Relaxed structures: P63/mmc InGaO3(0001) on P-3m1 Ba5Nb4O15(0001)

6 cells of InGaO3(0001) on 2 of Ba5Nb4O15(0001), with [01-10] along [11-20]; the film is strained by +0.6% and +0.6% in the plane and −0.5% along its normal. The learned potential PET-MAD placed the film on the substrate, for up to three pairs of terminations. DFT then relaxed up to 6 Å on each side of the interface, with the rest of the substrate held and the rest of the film rigid, and the same atoms of each slab alone.

The interface (20 Ba, 18 Ga, 18 In, 16 Nb and 114 O atoms), relaxed in r2SCAN+rVV10:
186
Lattice="5.789 0 0 0 10.0268 0 0 0 56" pbc="T T F"
Ba 0.001 3.347 6.554
Ba 2.896 8.36 6.554
O 1.411 0.825 6.81
O 4.366 0.81 6.813
O 2.9 3.378 6.814
O 1.471 5.823 6.813
O 4.306 5.839 6.81
O 0.005 8.391 6.814
Nb 0 0.001 7.628
Nb 2.894 5.015 7.628
Ba 2.894 1.672 8.87
Ba 5.788 6.685 8.87
O 5.787 1.716 9.123
O 1.411 4.155 9.124
O 4.381 4.158 9.122
O 2.893 6.729 9.123
O 1.487 9.171 9.122
O 4.305 9.168 9.124
Nb 0 3.344 10.168
Nb 2.895 8.357 10.168
Ba 0 0 11.4
O 2.894 0 11.4
O 1.447 2.507 11.4
O 4.342 2.507 11.4
O 0 5.013 11.4
Ba 2.894 5.013 11.4
O 1.447 7.52 11.4
O 4.342 7.52 11.4
Nb 2.894 1.671 12.638
Nb 0 6.685 12.638
O 1.469 0.848 13.662
O 4.32 0.848 13.662
O 2.894 3.317 13.662
O 1.426 5.861 13.662
O 4.363 5.861 13.662
O 0 8.331 13.662
Ba 0 3.342 13.856
Ba 2.894 8.356 13.856
Nb 0 0 15.133
Nb 2.894 5.013 15.133
O 0 1.647 15.96
O 1.468 4.19 15.96
O 4.321 4.19 15.96
O 2.894 6.66 15.96
O 1.426 9.204 15.96
O 4.363 9.204 15.96
Ba 2.894 1.671 16.438
Ba 0 6.685 16.438
Ba 0 3.342 18.114
Ba 2.894 8.356 18.114
O 1.426 0.823 18.592
O 4.363 0.823 18.592
O 2.894 3.367 18.592
O 1.468 5.837 18.592
O 4.321 5.837 18.592
O 0 8.38 18.592
Nb 0 0 19.419
Nb 2.894 5.013 19.419
Ba 2.894 1.671 20.696
Ba 0 6.685 20.696
O 0 1.696 20.891
O 1.426 4.165 20.891
O 4.363 4.165 20.891
O 2.894 6.709 20.891
O 1.469 9.179 20.891
O 4.32 9.179 20.891
Nb 0 3.342 21.915
Nb 2.894 8.356 21.915
Ba 0 0 23.153
O 2.894 0 23.153
O 1.447 2.507 23.153
O 4.342 2.507 23.153
O 0 5.013 23.153
Ba 2.894 5.013 23.153
O 1.447 7.52 23.153
O 4.342 7.52 23.153
Nb 2.898 1.691 24.396
Nb 0.014 6.688 24.384
O 1.44 5.822 25.347
O 4.306 0.822 25.37
O 1.454 0.899 25.407
O 0.058 8.317 25.386
O 2.972 3.303 25.512
O 4.409 5.856 25.527
Ba 2.879 8.412 25.597
Ba 5.787 3.361 25.663
Nb 5.757 0.037 26.875
Nb 2.847 5.119 26.936
O 2.595 6.777 27.588
O 4.418 9.058 27.603
O 5.606 1.673 27.686
O 1.419 4.273 27.683
O 1.417 9.346 27.731
Ba 0.037 6.836 28.042
Ba 2.792 1.652 28.13
O 4.135 4.66 28.276
O 3.701 0.022 30.021
O 4.04 2.925 30.147
O 4.126 6.679 30.065
Ga 3.888 4.759 30.211
Ga 3.668 8.346 30.479
Ga 4.457 1.392 31.011
O 5.717 0.406 32.048
O 3.25 4.967 32.043
O 0.213 3.389 32.281
O 0.306 6.756 32.267
O 3.166 8.365 32.267
O 3.198 1.635 32.428
In 1.191 1.752 33.228
In 1.228 5.026 33.175
In 4.171 6.649 33.224
In 1.234 8.285 33.342
In 4.14 3.387 33.381
In 4.087 0.02 33.546
O 2.197 3.406 34.332
O 2.262 6.646 34.317
O 5.094 8.382 34.346
O 2.061 10.005 34.314
O 5.113 1.696 34.415
O 5.084 5.063 34.357
Ga 2.187 0.018 36.295
O 4.117 0.018 36.296
O 1.222 1.689 36.296
Ga 5.081 1.689 36.295
Ga 2.187 3.361 36.295
O 4.117 3.36 36.296
O 1.222 5.032 36.296
Ga 5.081 5.032 36.295
Ga 2.187 6.703 36.295
O 4.117 6.703 36.296
O 1.222 8.374 36.296
Ga 5.081 8.374 36.295
O 2.187 0.02 38.245
O 5.082 1.691 38.245
O 2.187 3.362 38.245
O 5.082 5.033 38.245
O 2.187 6.704 38.245
O 5.082 8.376 38.245
In 4.117 0.019 39.286
In 1.223 1.69 39.286
In 4.117 3.362 39.286
In 1.223 5.033 39.286
In 4.117 6.704 39.286
In 1.223 8.375 39.286
O 0.258 0.018 40.328
O 3.153 1.689 40.328
O 0.258 3.36 40.328
O 3.153 5.031 40.328
O 0.258 6.703 40.328
O 3.153 8.374 40.328
Ga 0.259 0.019 42.279
O 4.119 0.018 42.279
O 1.225 1.689 42.279
Ga 3.154 1.69 42.279
Ga 0.259 3.361 42.279
O 4.119 3.36 42.279
O 1.225 5.031 42.279
Ga 3.154 5.032 42.279
Ga 0.259 6.703 42.279
O 4.119 6.702 42.279
O 1.225 8.374 42.279
Ga 3.154 8.374 42.279
O 0.277 0.017 44.193
O 0.277 3.359 44.193
O 0.277 6.702 44.193
O 3.137 1.688 44.267
O 3.137 5.03 44.267
O 3.137 8.373 44.267
In 1.188 1.688 45.19
In 1.188 5.03 45.19
In 1.188 8.373 45.19
In 4.171 0.018 45.34
In 4.171 3.36 45.34
In 4.171 6.703 45.34
O 5.129 1.69 46.285
O 5.129 5.033 46.285
O 5.129 8.375 46.285
O 2.141 0.018 46.38
O 2.141 3.36 46.38
O 2.141 6.702 46.38
Ga 1.777 0.019 48.163
Ga 1.777 3.361 48.163
Ga 1.777 6.703 48.163
O 1.708 1.69 48.853
O 1.708 5.032 48.853
O 1.708 8.375 48.853

The strained slab of P63/mmc InGaO3(0001) alone (18 Ga, 18 In and 54 O atoms), relaxed in r2SCAN+rVV10:
90
Lattice="5.789 0 0 0 10.0268 0 0 0 33.6" pbc="T T F"
O 3.275 0.393 7.258
O 3.275 3.736 7.258
O 3.275 7.078 7.258
Ga 3.211 2.065 7.942
Ga 3.211 5.407 7.942
Ga 3.211 8.749 7.942
O 2.82 2.065 9.714
O 2.82 5.408 9.714
O 2.82 8.75 9.714
O 5.618 0.395 9.799
O 5.618 3.737 9.799
O 5.618 7.079 9.799
In 0.792 2.066 10.749
In 0.792 5.408 10.749
In 0.792 8.75 10.749
In 3.774 0.395 10.905
In 3.774 3.737 10.905
In 3.774 7.079 10.905
O 1.824 0.395 11.823
O 1.824 3.737 11.823
O 1.824 7.079 11.823
O 4.688 2.066 11.898
O 4.688 5.408 11.898
O 4.688 8.751 11.898
Ga 1.812 0.396 13.809
O 3.742 0.396 13.811
O 0.848 2.067 13.811
Ga 4.707 2.067 13.809
Ga 1.812 3.738 13.809
O 3.742 3.738 13.811
O 0.848 5.409 13.811
Ga 4.707 5.409 13.809
Ga 1.812 7.08 13.809
O 3.742 7.08 13.811
O 0.848 8.752 13.811
Ga 4.707 8.752 13.809
O 1.813 0.397 15.76
O 4.707 2.068 15.76
O 1.813 3.74 15.76
O 4.707 5.411 15.76
O 1.813 7.082 15.76
O 4.707 8.753 15.76
In 3.743 0.397 16.801
In 0.849 2.068 16.801
In 3.743 3.739 16.801
In 0.849 5.41 16.801
In 3.743 7.081 16.801
In 0.849 8.753 16.801
O 5.673 0.396 17.843
O 2.779 2.067 17.843
O 5.673 3.738 17.843
O 2.779 5.409 17.843
O 5.673 7.08 17.843
O 2.779 8.751 17.843
O 3.745 0.395 19.794
Ga 5.674 0.396 19.794
O 0.85 2.067 19.794
Ga 2.779 2.067 19.794
O 3.745 3.738 19.794
Ga 5.674 3.739 19.794
O 0.85 5.409 19.794
Ga 2.779 5.41 19.794
O 3.745 7.08 19.794
Ga 5.674 7.081 19.794
O 0.85 8.751 19.794
Ga 2.779 8.752 19.794
O 5.692 0.395 21.708
O 5.692 3.737 21.708
O 5.692 7.079 21.708
O 2.762 2.066 21.782
O 2.762 5.408 21.782
O 2.762 8.75 21.782
In 0.814 2.066 22.705
In 0.814 5.408 22.705
In 0.814 8.75 22.705
In 3.796 0.396 22.855
In 3.796 3.738 22.855
In 3.796 7.08 22.855
O 4.755 2.068 23.8
O 4.755 5.41 23.8
O 4.755 8.752 23.8
O 1.767 0.395 23.894
O 1.767 3.738 23.894
O 1.767 7.08 23.894
Ga 1.402 0.396 25.678
Ga 1.402 3.739 25.678
Ga 1.402 7.081 25.678
O 1.333 2.068 26.368
O 1.333 5.41 26.368
O 1.333 8.752 26.368
